Relaxed surfaces of NiTe (P4/nmm)

Miller indices refer to the conventional cell with roughly a = 3.8 Å, c = 6.2 Å. A slab's termination, or an adsorbate's site, needn't be the most stable one. Unless it was free, the lattice is the bulk crystal's, which may come from another functional.

A (001) slab (6 Ni and 6 Te atoms), relaxed in PBEsol:
12
Lattice="3.6562 0 0 0 3.6562 0 0 0 29.4205" pbc="T T F"
Te 0.914 0.914 7.158
Ni 2.742 0.914 8.856
Ni 0.914 2.742 8.856
Te 2.742 2.742 10.58
Te 0.914 0.914 13.001
Ni 2.742 0.914 14.71
Ni 0.914 2.742 14.71
Te 2.742 2.742 16.419
Te 0.914 0.914 18.841
Ni 2.742 0.914 20.565
Ni 0.914 2.742 20.565
Te 2.742 2.742 22.263
